Relaxed surfaces of DyLaO2Cl2 (P21/m)

Miller indices refer to the conventional cell with roughly a = 8.0 Å, b = 4.0 Å, c = 6.8 Å, beta = 91.0°. A slab's termination, or an adsorbate's site, needn't be the most stable one. Unless it was free, the lattice is the bulk crystal's, which may come from another functional.

A (001) slab (8 Cl, 4 Dy, 4 La and 8 O atoms), relaxed in r2SCAN+rVV10:
24
Lattice="3.9763 0 0 0 7.9589 0 0 0 27.5061" pbc="T T F"
Cl 0.994 7.071 7.748
Cl 0.994 2.839 7.776
La 2.982 4.969 9.084
Dy 2.982 0.962 9.278
O 0.994 0.923 10.345
O 2.982 2.919 10.33
O 0.994 5.014 10.341
O 2.982 6.985 10.368
Dy 0.994 6.958 11.435
La 0.994 2.95 11.588
Cl 2.982 5.03 12.83
Cl 2.982 0.9 12.873
Cl 0.994 7.003 14.633
Cl 0.994 2.873 14.676
La 2.982 4.953 15.918
Dy 2.982 0.945 16.071
O 0.994 0.917 17.138
O 2.982 2.889 17.165
O 0.994 4.984 17.176
O 2.982 6.98 17.161
Dy 0.994 6.941 18.228
La 0.994 2.934 18.422
Cl 2.982 5.064 19.73
Cl 2.982 0.832 19.758
